Relaxed point defects in YIn7O12 (R3)

Each is one defect in a periodic cell, named by the atoms that it adds and removes. Nearby atoms may have rearranged, and its site needn't be the most stable one. Unless it was free, the lattice is the bulk crystal's, which may come from another functional.

One O vacancy (In21O35Y3, charge +2), relaxed in r2SCAN:
59
Lattice="-8.3096 -4.7975 0 -8.3096 4.7975 0 -2.7699 -1.5992 -9.7671" pbc="T T T"
In -11.074 -0.008 -9.488
In -8.336 -4.803 -9.426
In -5.554 0.013 -9.443
O -11.917 -4.593 -8.626
O -9.483 -3.265 -8.574
O -11.838 -1.772 -8.587
O -9.187 0.245 -8.556
O -15.02 -3.246 -8.545
O -17.361 -1.762 -8.524
O -6.266 -1.756 -8.498
O -14.754 0.244 -8.526
O -12.247 1.471 -8.533
Y -13.847 -1.582 -7.765
Y -8.317 -1.591 -7.721
Y -11.109 3.167 -7.716
In -11.097 -3.198 -7.021
In -13.86 1.584 -6.929
In -8.292 1.596 -6.932
O -13.044 -3.122 -6.168
O -10.35 -4.959 -6.083
O -9.973 -1.641 -6.056
O -7.498 -0.18 -6.054
O -7.463 -3.077 -6
O -4.412 -1.662 -6.044
O -15.479 -1.561 -5.989
O -13.059 -0.182 -5.99
O -10.214 1.779 -6.03
In -8.443 -4.801 -5.327
In -5.539 -0.075 -5.233
In -11.06 0.003 -5.223
In -13.73 -1.784 -4.65
In -8.318 -1.604 -4.505
In -11.07 3.201 -4.506
O -11.912 -1.435 -3.668
O -9.45 -0.007 -3.653
O -6.363 1.429 -3.678
O -9.049 3.436 -3.669
O -9.053 -3.431 -3.637
O -6.368 -1.418 -3.63
O -3.902 -0.002 -3.648
O -11.903 1.435 -3.637
In -11.076 -3.199 -2.797
In -8.318 1.6 -2.823
In -5.416 -3.009 -2.671
In -11.068 -0.007 -2.107
In -5.534 0.08 -2.088
In -8.441 -4.797 -2.001
O -7.161 -3.245 -1.321
O -10.252 -1.78 -1.258
O -13.05 0.196 -1.287
O -7.489 0.189 -1.255
O -9.967 1.627 -1.256
O -7.467 3.077 -1.29
O -2.027 0.163 -1.214
O -4.414 1.647 -1.226
O -4.75 -1.683 -1.138
In -8.304 -1.597 -0.386
In -13.856 -1.581 -0.326
In -2.789 -1.606 -0.288

One Y vacancy (In21O36Y2, charge -3), loosely relaxed in r2SCAN:
59
Lattice="-8.3096 -4.7975 0 -8.3096 4.7975 0 -2.7699 -1.5992 -9.7671" pbc="T T T"
In -16.688 -0.041 -9.423
In -5.471 -0.039 -9.424
In -11.079 0.069 -9.425
O -11.929 -4.477 -8.633
O -9.44 -3.227 -8.58
O -17.292 -1.824 -8.623
O -6.336 -1.766 -8.583
O -9.155 0.188 -8.574
O -12.322 1.485 -8.626
O -14.968 -3.306 -8.533
O -11.818 -1.723 -8.538
O -14.766 0.219 -8.539
Y -13.852 -1.599 -7.722
Y -8.309 -1.603 -7.672
In -11.092 -3.39 -7.021
In -13.685 1.685 -7.016
In -8.461 1.699 -7.011
O -13.013 -3.03 -6.065
O -9.985 -1.707 -6.055
O -15.502 -1.61 -6.053
O -13.04 -0.162 -6.059
O -7.376 -3.01 -6.046
O -4.54 -1.559 -5.955
O -7.56 -0.097 -6.049
O -10.225 1.646 -5.956
O -10.162 -4.871 -5.932
In -8.257 -4.767 -5.178
In -11.079 -0.065 -5.225
In -5.595 0.03 -5.203
In -2.77 -1.599 -4.748
In -13.854 -1.6 -4.534
In -8.308 -1.606 -4.527
O -11.913 -1.454 -3.663
O -11.9 1.434 -3.666
O -9.079 -3.345 -3.581
O -6.405 -1.393 -3.6
O -14.956 -0.011 -3.625
O -9.434 -0.05 -3.621
O -3.907 -0.015 -3.642
O -6.371 1.444 -3.637
O -9.149 3.382 -3.635
In -11.067 -3.236 -2.809
In -5.522 -3.17 -2.807
In -8.344 1.602 -2.809
In -11.092 -0.005 -2.136
In -5.536 0.008 -2.089
In -16.612 -0.009 -2.043
O -7.172 -3.177 -1.266
O -10.281 -1.764 -1.265
O -13.011 0.169 -1.269
O -1.962 0.154 -1.256
O -9.967 1.567 -1.258
O -7.462 3.002 -1.267
O -4.731 -1.772 -1.216
O -7.484 0.185 -1.225
O -4.406 1.596 -1.228
In -13.825 -1.601 -0.327
In -8.327 -1.582 -0.345
In -11.091 3.17 -0.339

One Y vacancy (In21O36Y2, charge -2, atomic moments summing to 0.8 μB), loosely relaxed in r2SCAN:
59
Lattice="-8.3096 -4.7975 0 -8.3096 4.7975 0 -2.7699 -1.5992 -9.7671" pbc="T T T"
In -5.529 -0.037 -9.457
In -8.358 -4.818 -9.433
In -11.062 0.034 -9.446
O -11.974 -4.456 -8.603
O -9.464 -3.239 -8.579
O -17.273 -1.812 -8.605
O -11.826 -1.77 -8.553
O -6.316 -1.772 -8.58
O -9.153 0.194 -8.578
O -12.312 1.441 -8.603
O -14.988 -3.29 -8.544
O -14.748 0.237 -8.541
Y -13.865 -1.586 -7.707
Y -8.305 -1.608 -7.678
In -11.066 -3.35 -6.968
In -5.397 -3.114 -6.984
In -8.457 1.679 -6.985
O -13.008 -3.027 -6.073
O -7.391 -3.013 -6.052
O -9.977 -1.68 -6.059
O -15.501 -1.615 -6.055
O -13.038 -0.161 -6.06
O -7.548 -0.106 -6.059
O -4.527 -1.553 -5.972
O -10.232 1.651 -5.961
O -10.162 -4.881 -5.949
In -11.081 -0.055 -5.21
In -16.568 0.025 -5.183
In -5.588 0.029 -5.206
In -2.77 -1.598 -4.74
In -13.851 -1.601 -4.529
In -8.304 -1.602 -4.528
O -11.911 -1.45 -3.655
O -11.898 1.438 -3.655
O -9.08 -3.344 -3.588
O -6.4 -1.399 -3.605
O -9.434 -0.051 -3.613
O -14.957 -0.012 -3.626
O -3.901 -0.014 -3.647
O -6.371 1.443 -3.642
O -9.152 3.383 -3.638
In -11.063 -3.234 -2.82
In -5.524 -3.175 -2.81
In -8.344 1.605 -2.821
In -16.616 -0.014 -2.066
In -11.09 -0.004 -2.129
In -5.532 0.007 -2.108
O -13.01 0.172 -1.252
O -7.475 3.005 -1.257
O -7.177 -3.195 -1.249
O -10.273 -1.77 -1.243
O -4.737 -1.768 -1.215
O -7.476 0.189 -1.231
O -1.955 0.16 -1.24
O -9.96 1.567 -1.242
O -4.413 1.601 -1.239
In -8.304 -1.583 -0.381
In -11.093 3.172 -0.353
In -13.841 -1.6 -0.346

One In vacancy (In20O36Y3, charge -3), loosely relaxed in r2SCAN:
59
Lattice="-8.3096 -4.7975 0 -8.3096 4.7975 0 -2.7699 -1.5992 -9.7671" pbc="T T T"
In -16.713 -0.056 -9.511
In -10.982 -0.059 -9.477
In -13.85 -4.684 -9.448
O -6.218 -1.634 -8.658
O -14.869 0.208 -8.689
O -12.154 1.389 -8.658
O -11.914 -4.577 -8.572
O -9.46 -3.24 -8.591
O -14.977 -3.101 -8.575
O -17.526 -1.816 -8.597
O -11.848 -1.784 -8.576
O -9.053 0.136 -8.581
Y -8.079 -1.761 -7.646
Y -3.036 -1.728 -7.644
Y -13.818 -1.299 -7.635
In -11.075 -3.202 -6.967
In -8.311 1.609 -7.018
O -10.218 -4.947 -6.085
O -13.017 -3.063 -6.088
O -15.521 -1.623 -6.067
O -9.992 -1.581 -6.093
O -7.495 -0.126 -6.073
O -10.218 1.752 -6.073
O -7.58 -3.005 -5.959
O -4.349 -1.517 -5.946
O -13.004 -0.259 -5.93
In -16.584 0.014 -5.23
In -11.105 0.018 -5.226
In -5.547 -0.024 -5.229
In -13.817 -1.621 -4.512
In -8.342 -1.614 -4.536
In -2.763 -1.557 -4.526
O -9.441 -0.014 -3.657
O -6.359 1.424 -3.653
O -9.13 3.368 -3.665
O -9.141 -3.375 -3.601
O -11.876 -1.435 -3.598
O -6.402 -1.389 -3.625
O -14.988 -0.037 -3.621
O -3.887 0.031 -3.608
O -11.869 1.451 -3.627
In -5.547 -3.184 -2.886
In -11.06 -3.199 -2.76
In -8.319 1.585 -2.82
In -16.621 -0.031 -2.099
In -11.102 0.028 -2.096
In -5.511 0.002 -2.098
O -7.211 -3.187 -1.278
O -4.713 -1.772 -1.271
O -13.083 0.149 -1.31
O -7.471 0.147 -1.26
O -9.949 1.589 -1.259
O -4.416 1.638 -1.254
O -7.451 2.987 -1.286
O -10.246 -1.735 -1.224
O -1.915 0.164 -1.221
In -13.852 -1.595 -0.335
In -8.305 -1.602 -0.335
In -11.079 3.194 -0.201

One In vacancy (In20O36Y3, charge -2, atomic moments summing to 0.8 μB), loosely relaxed in r2SCAN:
59
Lattice="-8.3096 -4.7975 0 -8.3096 4.7975 0 -2.7699 -1.5992 -9.7671" pbc="T T T"
In -8.403 -4.847 -9.506
In -13.846 -4.694 -9.463
In -10.99 -0.057 -9.477
O -6.216 -1.638 -8.653
O -14.867 0.211 -8.677
O -11.919 -4.573 -8.572
O -9.461 -3.238 -8.587
O -14.98 -3.122 -8.573
O -17.511 -1.812 -8.588
O -11.847 -1.786 -8.568
O -9.065 0.145 -8.574
O -12.162 1.385 -8.643
Y -8.088 -1.732 -7.681
Y -3.009 -1.725 -7.676
Y -13.846 -1.342 -7.693
In -11.066 -3.209 -6.982
In -8.312 1.609 -7.012
O -10.236 -4.957 -6.085
O -13.006 -3.02 -6.073
O -15.506 -1.619 -6.064
O -9.97 -1.598 -6.082
O -7.495 -0.129 -6.066
O -10.227 1.757 -6.07
O -7.588 -3.016 -5.972
O -4.357 -1.492 -5.963
O -12.978 -0.267 -5.946
In -16.605 -0.007 -5.222
In -11.057 0.018 -5.204
In -5.556 0.003 -5.216
In -13.843 -1.622 -4.478
In -8.325 -1.607 -4.515
In -2.763 -1.562 -4.514
O -9.128 3.365 -3.663
O -9.139 -3.376 -3.618
O -11.885 -1.428 -3.619
O -6.385 -1.394 -3.636
O -14.986 -0.021 -3.635
O -9.437 -0.016 -3.646
O -3.894 0.031 -3.622
O -11.878 1.442 -3.644
O -6.367 1.418 -3.645
In -5.544 -3.182 -2.858
In -11.063 -3.199 -2.77
In -8.323 1.587 -2.801
In -16.623 -0.027 -2.099
In -11.105 0.027 -2.091
In -5.509 -0.001 -2.09
O -7.211 -3.188 -1.278
O -4.711 -1.772 -1.265
O -13.08 0.148 -1.3
O -7.47 0.149 -1.257
O -9.955 1.587 -1.252
O -4.414 1.639 -1.259
O -7.455 2.994 -1.279
O -10.248 -1.738 -1.235
O -1.92 0.163 -1.229
In -13.854 -1.597 -0.335
In -8.307 -1.6 -0.341
In -11.078 3.193 -0.204

One interstitial O atom (In21O37Y3, charge -2), loosely relaxed in r2SCAN:
61
Lattice="-8.3096 -4.7975 0 -8.3096 4.7975 0 -2.7699 -1.5992 -9.7671" pbc="T T T"
O -14.327 -0.512 -9.676
In -16.492 -0.053 -9.459
In -11.097 -0.03 -9.549
In -5.541 -0.023 -9.481
O -11.962 -4.591 -8.58
O -15.022 -3.315 -8.571
O -9.487 -3.273 -8.614
O -6.278 -1.85 -8.602
O -17.382 -1.819 -8.596
O -11.844 -1.77 -8.585
O -9.183 0.164 -8.588
O -12.29 1.456 -8.545
Y -13.958 -1.501 -7.761
Y -11.088 3.174 -7.769
Y -8.296 -1.679 -7.681
O -15.438 0.247 -7.562
In -11.105 -3.171 -7.006
In -8.329 1.557 -6.993
In -5.568 -3.179 -6.887
O -10.228 -4.945 -6.158
O -12.999 -3.033 -6.096
O -9.982 -1.588 -6.08
O -4.407 -1.569 -6.093
O -12.995 -0.149 -6.061
O -7.493 -0.134 -6.062
O -10.271 1.758 -6.106
O -15.483 -1.83 -5.951
O -7.408 -2.778 -5.857
In -16.489 0.032 -5.507
In -11.076 0.017 -5.155
In -5.541 0.027 -5.224
In -2.712 -1.547 -4.555
In -13.812 -1.587 -4.527
In -8.334 -1.549 -4.445
O -14.989 0.052 -3.814
O -9.059 3.429 -3.802
O -9.16 -3.353 -3.687
O -3.86 0.017 -3.67
O -11.892 -1.383 -3.638
O -6.344 -1.361 -3.629
O -9.45 0.027 -3.642
O -6.275 1.44 -3.619
O -11.886 1.502 -3.639
In -5.57 -3.187 -2.857
In -8.247 1.649 -2.927
In -11.065 -3.149 -2.807
In -16.594 0.008 -2.235
In -5.512 -0.009 -2.1
In -11.13 0.139 -1.912
O -13.257 0.034 -1.5
O -9.761 1.77 -1.483
O -7.198 -3.199 -1.27
O -7.469 0.156 -1.278
O -1.901 0.172 -1.254
O -7.462 3.061 -1.277
O -4.718 -1.767 -1.229
O -10.271 -1.734 -1.235
O -4.389 1.565 -1.232
In -13.856 -1.633 -0.376
In -8.302 -1.612 -0.369
In -11.024 3.148 -0.431

One interstitial O atom (In21O37Y3, charge -1, atomic moments summing to 0.9 μB), loosely relaxed in r2SCAN:
61
Lattice="-8.3096 -4.7975 0 -8.3096 4.7975 0 -2.7699 -1.5992 -9.7671" pbc="T T T"
O -14.34 -0.391 -9.529
In -16.565 -0.041 -9.525
In -11.101 -0.025 -9.521
In -5.542 -0.002 -9.475
O -11.957 -4.577 -8.579
O -15.021 -3.301 -8.56
O -9.487 -3.282 -8.613
O -17.367 -1.804 -8.604
O -11.841 -1.772 -8.573
O -6.265 -1.824 -8.6
O -9.185 0.181 -8.583
O -12.272 1.486 -8.556
O -15.315 0.294 -7.754
Y -11.069 3.189 -7.771
Y -8.295 -1.669 -7.723
Y -13.916 -1.546 -7.711
In -11.093 -3.183 -6.998
In -8.321 1.56 -6.986
In -5.519 -3.154 -6.901
O -10.227 -4.952 -6.136
O -12.995 -3.027 -6.079
O -9.966 -1.597 -6.094
O -4.396 -1.556 -6.091
O -7.48 -0.163 -6.085
O -13.007 -0.142 -6.054
O -10.26 1.762 -6.108
O -15.506 -1.749 -5.972
O -7.437 -2.902 -5.939
In -16.558 0.009 -5.35
In -11.067 0.007 -5.193
In -5.54 0.03 -5.224
In -2.733 -1.565 -4.551
In -13.818 -1.587 -4.511
In -8.325 -1.573 -4.496
O -14.987 0.027 -3.752
O -9.147 -3.363 -3.686
O -11.884 -1.395 -3.652
O -6.353 -1.383 -3.663
O -9.442 0.009 -3.664
O -3.871 0.011 -3.667
O -11.892 1.476 -3.666
O -9.096 3.408 -3.737
O -6.306 1.438 -3.635
In -5.559 -3.184 -2.867
In -8.271 1.623 -2.887
In -11.066 -3.166 -2.811
In -16.595 0.006 -2.189
In -5.526 -0.004 -2.115
In -11.119 0.085 -2.02
O -13.189 0.066 -1.449
O -9.83 1.693 -1.426
O -7.197 -3.187 -1.28
O -4.713 -1.761 -1.252
O -7.471 0.162 -1.268
O -1.9 0.194 -1.252
O -7.484 3.046 -1.262
O -10.277 -1.731 -1.237
O -4.397 1.571 -1.237
In -13.858 -1.634 -0.372
In -8.312 -1.6 -0.37
In -11.029 3.2 -0.434

One interstitial Y atom (In21O36Y4, charge +3), loosely relaxed in r2SCAN:
61
Lattice="-8.3096 -4.7975 0 -8.3096 4.7975 0 -2.7699 -1.5992 -9.7671" pbc="T T T"
In -11.082 0.011 -9.611
In -5.546 -0.004 -9.606
In -16.571 0.015 -9.238
O -6.433 -1.77 -8.862
O -12.119 1.734 -8.949
O -14.544 0.07 -8.845
O -11.799 -1.704 -8.583
O -9.257 0.294 -8.58
O -12.03 -4.512 -8.536
O -15.034 -3.397 -8.538
O -9.466 -3.271 -8.498
O -17.261 -1.775 -8.481
Y -13.853 -1.748 -7.793
Y -8.348 -1.498 -7.793
Y -2.683 -1.52 -7.83
Y -13.772 1.606 -7.603
In -11.073 -3.17 -6.976
In -8.318 1.596 -6.918
O -10.287 -4.954 -6.108
O -7.314 -3.088 -6.149
O -12.98 -2.981 -6.074
O -4.513 -1.682 -6.113
O -15.467 -1.579 -6.084
O -9.919 -1.623 -6.097
O -7.482 -0.192 -6.068
O -13.049 -0.022 -6.1
O -10.301 1.783 -6.108
In -8.352 -4.798 -5.287
In -11.041 -0.033 -5.3
In -5.516 0.056 -5.298
In -5.535 -3.183 -4.901
In -11.034 3.221 -4.566
In -13.854 -1.643 -4.528
In -8.355 -1.567 -4.532
O -9.089 -3.381 -3.726
O -6.364 -1.605 -3.678
O -11.9 -1.382 -3.742
O -9.486 0.029 -3.736
O -3.928 -0.031 -3.721
O -14.86 0.103 -3.693
O -6.371 1.366 -3.745
O -12.075 1.516 -3.663
O -9.091 3.388 -3.733
In -11.081 -3.181 -2.925
In -8.3 1.582 -2.899
In -5.621 -3.236 -2.295
In -16.648 -0.03 -2.15
In -11.083 -0.046 -2.162
In -5.538 0.059 -2.155
O -1.986 0.201 -1.417
O -9.945 1.59 -1.414
O -4.415 1.665 -1.366
O -7.416 3.01 -1.388
O -10.225 -1.777 -1.307
O -7.487 0.127 -1.316
O -4.841 -1.694 -1.136
O -12.942 0.141 -1.129
O -7.278 -3.352 -1
In -2.782 -1.599 -0.752
In -13.853 -1.62 -0.346
In -8.324 -1.587 -0.337

One interstitial In atom (In22O36Y3, charge +3), loosely relaxed in r2SCAN:
61
Lattice="-8.3096 -4.7975 0 -8.3096 4.7975 0 -2.7699 -1.5992 -9.7671" pbc="T T T"
In -11.086 -0.008 -9.469
In -5.535 0.001 -9.472
In -8.288 -4.786 -9.108
O -12.17 1.669 -8.767
O -6.377 -1.779 -8.7
O -14.577 0.135 -8.675
O -11.816 -1.727 -8.47
O -9.244 0.271 -8.456
O -12.01 -4.532 -8.425
O -15.025 -3.375 -8.418
O -9.476 -3.262 -8.382
O -17.298 -1.783 -8.361
Y -13.859 -1.696 -7.668
Y -2.736 -1.567 -7.686
Y -8.317 -1.523 -7.669
In -13.794 1.61 -7.453
In -11.082 -3.181 -6.864
In -8.316 1.591 -6.808
O -7.304 -3.119 -6.066
O -10.307 -4.969 -5.985
O -12.994 -2.981 -5.964
O -4.548 -1.705 -6.041
O -15.47 -1.585 -5.96
O -9.916 -1.636 -5.982
O -13.036 0.006 -6.039
O -10.29 1.78 -5.972
O -7.491 -0.197 -5.948
In -8.363 -4.811 -5.181
In -11.039 -0.039 -5.196
In -5.527 0.045 -5.19
In -13.851 1.595 -4.815
In -13.866 -1.66 -4.406
In -8.358 -1.564 -4.409
In -11.028 3.209 -4.432
O -9.086 -3.388 -3.623
O -6.358 -1.613 -3.583
O -11.908 -1.388 -3.635
O -9.492 0.027 -3.615
O -3.933 -0.038 -3.619
O -14.846 0.096 -3.578
O -6.379 1.356 -3.619
O -12.081 1.507 -3.559
O -9.083 3.385 -3.611
In -11.081 -3.192 -2.804
In -8.307 1.58 -2.762
In -13.905 1.566 -2.187
In -11.082 -0.051 -2.045
In -16.642 -0.027 -2.036
In -5.539 0.052 -2.038
O -1.981 0.192 -1.292
O -9.957 1.587 -1.283
O -10.226 -1.789 -1.197
O -7.489 0.125 -1.195
O -4.414 1.653 -1.234
O -7.433 3.014 -1.236
O -4.837 -1.687 -1.012
O -12.929 0.148 -0.988
O -7.264 -3.343 -0.906
In -2.78 -1.599 -0.572
In -13.854 -1.621 -0.219
In -8.322 -1.596 -0.223

One interstitial In atom (In22O36Y3, charge +1), loosely relaxed in r2SCAN:
61
Lattice="-8.3096 -4.7975 0 -8.3096 4.7975 0 -2.7699 -1.5992 -9.7671" pbc="T T T"
In -11.088 -0.003 -9.473
In -5.535 -0.002 -9.481
In -16.595 0.004 -9.117
O -12.163 1.689 -8.785
O -6.382 -1.781 -8.705
O -14.563 0.121 -8.685
O -11.816 -1.725 -8.466
O -9.242 0.258 -8.457
O -12.022 -4.526 -8.413
O -15.022 -3.377 -8.425
O -9.474 -3.263 -8.378
O -17.309 -1.793 -8.367
Y -13.859 -1.708 -7.675
Y -2.736 -1.556 -7.694
Y -8.315 -1.529 -7.674
In -13.786 1.602 -7.463
In -11.079 -3.176 -6.853
In -8.323 1.589 -6.805
O -7.309 -3.107 -6.083
O -4.532 -1.705 -6.059
O -13.045 -0.008 -6.054
O -10.308 -4.967 -5.998
O -12.994 -2.977 -5.972
O -15.476 -1.582 -5.991
O -9.912 -1.631 -5.992
O -7.489 -0.197 -5.969
O -10.3 1.78 -5.996
In -8.364 -4.809 -5.185
In -11.043 -0.038 -5.194
In -5.523 0.046 -5.192
In -5.542 -3.199 -4.814
In -13.871 -1.662 -4.402
In -8.358 -1.551 -4.4
In -11.018 3.203 -4.422
O -9.083 -3.388 -3.619
O -6.349 -1.581 -3.57
O -11.906 -1.389 -3.631
O -9.493 0.037 -3.617
O -3.927 -0.039 -3.615
O -14.872 0.089 -3.57
O -6.381 1.354 -3.622
O -12.061 1.485 -3.551
O -9.071 3.38 -3.615
In -11.079 -3.192 -2.812
In -8.305 1.579 -2.762
In -5.603 -3.23 -2.17
In -16.639 -0.028 -2.034
In -11.084 -0.047 -2.042
In -5.54 0.05 -2.038
O -1.978 0.198 -1.28
O -9.949 1.581 -1.265
O -10.22 -1.784 -1.188
O -7.491 0.129 -1.18
O -4.416 1.657 -1.226
O -7.432 3.007 -1.23
O -4.853 -1.682 -0.978
O -12.928 0.15 -0.961
O -7.273 -3.357 -0.865
In -2.786 -1.602 -0.585
In -13.859 -1.621 -0.223
In -8.318 -1.597 -0.22

One interstitial In atom (In22O36Y3, charge +2, atomic moments summing to 0.8 μB), loosely relaxed in r2SCAN:
61
Lattice="-8.3096 -4.7975 0 -8.3096 4.7975 0 -2.7699 -1.5992 -9.7671" pbc="T T T"
In -11.089 -0.005 -9.473
In -5.535 -0.001 -9.479
In -16.596 0.008 -9.121
O -12.166 1.683 -8.779
O -6.384 -1.779 -8.704
O -14.569 0.127 -8.683
O -11.817 -1.725 -8.468
O -9.247 0.268 -8.453
O -12.017 -4.531 -8.418
O -15.023 -3.379 -8.42
O -9.474 -3.263 -8.382
O -17.3 -1.786 -8.364
Y -13.86 -1.704 -7.676
Y -2.73 -1.561 -7.695
Y -8.32 -1.524 -7.677
In -13.792 1.608 -7.466
In -11.08 -3.178 -6.862
In -8.319 1.591 -6.806
O -7.305 -3.109 -6.072
O -10.308 -4.967 -5.992
O -12.993 -2.977 -5.97
O -4.538 -1.707 -6.05
O -15.472 -1.581 -5.976
O -9.914 -1.636 -5.988
O -7.488 -0.199 -5.96
O -13.043 -0.001 -6.047
O -10.296 1.779 -5.984
In -8.365 -4.81 -5.18
In -11.038 -0.041 -5.195
In -5.523 0.049 -5.191
In -13.847 1.596 -4.816
In -13.869 -1.665 -4.404
In -8.358 -1.557 -4.406
In -11.02 3.206 -4.426
O -9.082 -3.387 -3.618
O -6.35 -1.599 -3.575
O -11.909 -1.386 -3.633
O -9.492 0.032 -3.615
O -3.93 -0.04 -3.616
O -14.862 0.094 -3.575
O -6.382 1.353 -3.62
O -12.071 1.493 -3.552
O -9.076 3.381 -3.611
In -11.08 -3.191 -2.808
In -8.306 1.578 -2.761
In -5.6 -3.23 -2.171
In -16.645 -0.03 -2.03
In -11.081 -0.049 -2.041
In -5.539 0.051 -2.036
O -1.983 0.194 -1.286
O -9.954 1.586 -1.274
O -10.22 -1.787 -1.194
O -7.491 0.126 -1.188
O -4.416 1.659 -1.231
O -7.43 3.009 -1.234
O -4.849 -1.682 -0.991
O -12.926 0.15 -0.972
O -7.271 -3.355 -0.881
In -2.785 -1.601 -0.574
In -13.856 -1.619 -0.218
In -8.319 -1.597 -0.22

O in place of one Y atom (In21O37Y2, charge +1, atomic moments summing to 1.7 μB), loosely relaxed in r2SCAN:
60
Lattice="-8.3096 -4.7975 0 -8.3096 4.7975 0 -2.7699 -1.5992 -9.7671" pbc="T T T"
In -5.623 -0.052 -9.552
In -11.031 -0.011 -9.476
In -8.269 -4.722 -9.445
O -11.851 -5.349 -8.581
O -15.012 -3.306 -8.562
O -9.527 -3.288 -8.553
O -11.802 -1.865 -8.58
O -6.327 -1.761 -8.588
O -14.577 0.332 -8.568
O -12.109 1.937 -8.577
O -17.046 -1.755 -8.503
O -9.204 0.283 -8.543
O -3.102 -1.717 -8.118
Y -13.853 -1.606 -7.728
Y -8.335 -1.562 -7.687
In -10.99 -3.243 -6.881
In -5.547 -3.141 -6.893
In -8.406 1.635 -6.862
O -12.977 -3.083 -6.178
O -7.504 -3.026 -6.086
O -15.461 -1.601 -6.069
O -13 -0.158 -6.111
O -7.526 -0.144 -6.065
O -10.182 -4.906 -5.994
O -9.958 -1.594 -6.032
O -4.547 -1.631 -5.956
O -10.209 1.671 -5.916
In -16.585 0.003 -5.173
In -5.57 0.014 -5.238
In -11.093 -0.014 -5.144
In -2.788 -1.598 -4.719
In -13.84 -1.588 -4.541
In -8.307 -1.584 -4.504
O -3.908 -0.004 -3.686
O -6.371 1.455 -3.701
O -9.088 -3.334 -3.592
O -11.909 -1.429 -3.631
O -6.403 -1.411 -3.609
O -14.948 0.003 -3.637
O -11.863 1.443 -3.569
O -9.151 3.399 -3.629
O -9.427 -0.045 -3.512
In -11.068 -3.232 -2.884
In -5.519 -3.179 -2.814
In -8.32 1.64 -2.842
In -5.532 0.034 -2.187
In -8.312 -4.787 -2.094
In -11.057 0.002 -2.055
O -7.434 0.246 -1.251
O -1.986 0.176 -1.284
O -4.429 1.626 -1.293
O -7.171 -3.221 -1.184
O -4.785 -1.732 -1.22
O -12.977 0.191 -1.17
O -7.495 3.054 -1.21
O -10.216 -1.802 -1.103
O -9.929 1.627 -1.089
In -8.211 -1.525 -0.463
In -13.854 -1.606 -0.39
In -2.842 -1.557 -0.448

O in place of one Y atom (In21O37Y2, charge -1), loosely relaxed in r2SCAN:
60
Lattice="-8.3096 -4.7975 0 -8.3096 4.7975 0 -2.7699 -1.5992 -9.7671" pbc="T T T"
In -8.292 -4.768 -9.506
In -11.011 -0.008 -9.485
In -5.525 0.017 -9.419
O -12.005 -4.382 -8.573
O -9.418 -3.309 -8.554
O -15.123 -3.176 -8.56
O -17.856 -1.875 -8.563
O -6.245 -1.775 -8.552
O -9.118 0.215 -8.563
O -14.645 0.262 -8.588
O -11.996 1.629 -8.569
O -10.91 3.081 -8.596
O -11.781 -1.706 -8.55
Y -13.804 -1.601 -7.724
Y -8.29 -1.639 -7.667
In -11.067 -3.368 -6.965
In -5.374 -3.091 -6.965
In -8.415 1.605 -6.917
O -13.019 -3.015 -6.073
O -7.378 -3.022 -6.061
O -9.958 -1.679 -6.064
O -15.528 -1.584 -6.133
O -13.015 -0.14 -6.098
O -7.499 -0.148 -6.064
O -10.169 -4.859 -5.894
O -4.501 -1.59 -5.902
O -10.17 1.637 -5.878
In -8.249 -4.761 -5.172
In -11.077 -0.075 -5.187
In -5.552 0.026 -5.191
In -11.048 3.199 -4.712
In -13.852 -1.6 -4.548
In -8.3 -1.603 -4.518
O -6.374 1.448 -3.662
O -9.056 -3.332 -3.555
O -11.927 -1.441 -3.637
O -6.398 -1.393 -3.603
O -9.432 -0.065 -3.575
O -14.936 -0.012 -3.637
O -3.893 -0.003 -3.627
O -11.886 1.413 -3.604
O -9.12 3.398 -3.613
In -11.047 -3.223 -2.812
In -5.525 -3.165 -2.848
In -8.339 1.599 -2.839
In -16.594 -0.009 -2.051
In -11.095 0.021 -2.093
In -5.522 -0.002 -2.124
O -7.438 2.991 -1.274
O -7.142 -3.187 -1.242
O -4.696 -1.766 -1.231
O -10.309 -1.743 -1.218
O -7.453 0.158 -1.229
O -1.92 0.195 -1.217
O -4.381 1.548 -1.211
O -9.937 1.608 -1.205
O -13.044 0.158 -1.139
In -13.83 -1.678 -0.403
In -2.741 -1.565 -0.383
In -8.327 -1.596 -0.349

O in place of one Y atom (In21O37Y2, charge -3), loosely relaxed in r2SCAN:
60
Lattice="-8.3096 -4.7975 0 -8.3096 4.7975 0 -2.7699 -1.5992 -9.7671" pbc="T T T"
In -5.432 -0.15 -9.486
In -8.555 -4.839 -9.404
In -11.092 0.022 -9.364
O -10.798 -5.767 -9.056
O -11.752 -4.646 -8.737
O -9.505 -3.139 -8.583
O -11.952 -1.837 -8.561
O -6.303 -1.801 -8.552
O -12.386 1.363 -8.581
O -14.804 -3.541 -8.479
O -16.643 -1.853 -8.452
O -9.172 0.207 -8.508
O -14.886 0.277 -8.523
Y -14.094 -1.613 -7.75
Y -8.259 -1.613 -7.646
In -11.09 -3.297 -6.988
In -13.713 1.641 -6.979
In -8.472 1.621 -6.871
O -13.022 -3.046 -6.093
O -9.981 -1.654 -6.051
O -13.073 -0.205 -6.055
O -7.41 -3.022 -6.002
O -4.538 -1.572 -5.969
O -7.566 -0.125 -6.006
O -10.172 -4.823 -5.922
O -15.521 -1.65 -5.934
O -10.28 1.653 -5.95
In -11.118 -0.068 -5.204
In -5.588 0.035 -5.213
In -8.273 -4.774 -5.071
In -2.777 -1.581 -4.749
In -13.857 -1.601 -4.509
In -8.317 -1.6 -4.483
O -11.905 -1.467 -3.653
O -3.909 -0.007 -3.665
O -11.9 1.425 -3.665
O -6.38 -1.367 -3.639
O -14.963 -0.017 -3.561
O -9.431 -0.031 -3.588
O -6.377 1.449 -3.618
O -9.181 3.396 -3.592
O -9.075 -3.337 -3.53
In -11.06 -3.263 -2.828
In -5.506 -3.157 -2.829
In -8.343 1.656 -2.77
In -11.112 -0.017 -2.126
In -5.529 0.001 -2.114
In -8.259 -4.736 -1.825
O -7.14 -2.969 -1.408
O -10.269 -1.796 -1.254
O -1.995 0.098 -1.261
O -13.044 0.151 -1.258
O -4.738 -1.761 -1.225
O -7.458 0.263 -1.209
O -9.967 1.53 -1.229
O -4.393 1.569 -1.244
O -7.429 3.036 -1.159
In -8.329 -1.478 -0.418
In -13.742 -1.66 -0.266
In -11.14 3.092 -0.31
